Relaxed structures: C2/c Nb2O5(100) on C2/c SnNb2O6(100)

1 cell of Nb2O5(100) on 1 of SnNb2O6(100), with [010] along [010]; the film is strained by +0.2% and +0.1% in the plane and −0.1% along its normal. The learned potential PET-MAD placed the film on the substrate, for up to three pairs of terminations. DFT then relaxed up to 6 Å on each side of the interface, with the rest of the substrate held and the rest of the film rigid, and the same atoms of each slab alone.

The interface (24 Nb, 66 O and 6 Sn atoms), relaxed in r2SCAN+rVV10:
96
Lattice="4.8764 0 0 0 5.5504 0 0 0 57.6" pbc="T T F"
Sn 1.002 0.714 6.736
O 1.975 4.568 7.509
O 2.613 1.699 7.63
O 4.797 0.149 8.587
O 0.109 2.809 8.678
Nb 1.266 4.153 9.145
Nb 3.534 1.459 9.181
O 2.714 3.182 10.044
O 2.186 0.389 10.072
O 0.252 4.394 11.046
O 4.595 1.603 11.106
Nb 1.17 0.624 11.948
Nb 3.706 3.399 11.948
O 2.236 2.053 12.406
O 2.641 4.829 12.406
O 0.387 0.192 13.605
O 4.489 2.967 13.605
Sn 3.736 1.088 14.841
Sn 1.141 3.863 14.841
O 0.387 1.984 16.078
O 4.489 4.759 16.078
O 2.236 0.122 17.277
O 2.641 2.897 17.277
Nb 1.17 1.551 17.734
Nb 3.706 4.326 17.734
O 4.569 0.594 18.584
O 0.307 3.369 18.584
O 2.131 1.731 19.637
O 2.745 4.506 19.637
Nb 3.608 0.774 20.487
Nb 1.268 3.55 20.487
O 4.674 2.203 20.945
O 0.203 4.978 20.945
O 2.825 0.342 22.144
O 2.051 3.117 22.144
Sn 1.298 1.238 23.38
Sn 3.579 4.013 23.38
O 2.825 2.134 24.617
O 2.051 4.909 24.617
O 4.674 0.272 25.816
O 0.203 3.047 25.816
Nb 3.6 1.692 26.27
Nb 1.27 4.474 26.277
O 2.738 3.497 27.106
O 2.172 0.715 27.178
O 4.584 1.88 28.184
O 0.279 4.695 28.156
Nb 3.763 3.646 29.003
Nb 1.181 0.938 29.083
O 2.282 2.333 29.526
O 2.566 4.988 29.57
O 4.664 3.345 30.571
O 0.571 0.489 30.77
Sn 1.368 4.245 31.46
O 4.569 4.95 33.244
O 4.079 2.227 33.275
Nb 3.151 3.905 33.999
Nb 0.458 1.138 34.077
O 2.044 5.399 34.134
O 1.682 2.551 34.19
O 4.727 0.948 35.844
O 3.746 3.718 35.808
O 2.088 1.817 37.154
O 1.548 4.591 37.156
Nb 3.084 3.273 37.533
Nb 0.571 0.497 37.564
O 4.605 2.378 38.367
O 3.915 5.151 38.366
O 1.48 0.665 39.45
O 2.173 3.442 39.452
Nb 0.652 2.556 40.269
Nb 2.999 5.331 40.27
O 4.007 1.213 40.659
O 4.523 3.99 40.656
O 1.345 2.082 41.99
O 2.307 4.855 41.992
O 4.521 0.166 43.323
O 4.009 2.941 43.324
Nb 0.654 1.597 43.709
Nb 2.998 4.371 43.709
O 2.174 0.708 44.53
O 1.478 3.486 44.528
O 4.611 1.782 45.611
O 3.919 4.555 45.609
Nb 3.079 0.895 46.419
Nb 0.575 3.671 46.419
O 2.103 2.349 46.82
O 1.548 5.125 46.823
O 3.744 0.443 48.158
O 4.781 3.217 48.155
Nb 3.173 0.356 49.95
Nb 0.47 3.131 49.948
O 1.725 1.712 49.972
O 1.911 4.489 49.967
O 4.126 1.925 50.742
O 4.386 4.698 50.746

The strained slab of C2/c Nb2O5(100) alone (12 Nb and 30 O atoms), relaxed in r2SCAN+rVV10:
42
Lattice="4.8764 0 0 0 5.5504 0 0 0 30.72" pbc="T T F"
O 4.259 2.429 6.612
O 4.408 5.202 6.605
Nb 0.544 1.019 7.403
O 1.782 2.606 7.432
Nb 3.229 3.796 7.408
O 2.008 5.384 7.432
O 4.825 0.942 9.198
O 3.826 3.719 9.202
O 2.158 1.825 10.535
O 1.614 4.6 10.535
Nb 0.628 0.506 10.926
Nb 3.143 3.282 10.928
O 4.671 2.383 11.742
O 3.978 5.16 11.742
O 1.541 0.673 12.828
O 2.233 3.451 12.83
Nb 0.712 2.564 13.647
Nb 3.059 5.34 13.649
O 4.068 1.221 14.037
O 4.584 3.999 14.034
O 1.405 2.09 15.368
O 2.368 4.863 15.369
O 4.581 0.174 16.701
O 4.069 2.949 16.702
Nb 0.714 1.605 17.087
Nb 3.058 4.379 17.087
O 2.234 0.716 17.908
O 1.538 3.494 17.906
O 4.671 1.79 18.989
O 3.979 4.564 18.987
Nb 3.139 0.903 19.797
Nb 0.635 3.679 19.797
O 2.164 2.357 20.198
O 1.609 5.133 20.201
O 3.804 0.451 21.536
O 4.841 3.225 21.533
Nb 3.233 0.364 23.328
Nb 0.53 3.14 23.326
O 1.971 4.498 23.345
O 1.785 1.72 23.35
O 4.187 1.933 24.12
O 4.446 4.707 24.124
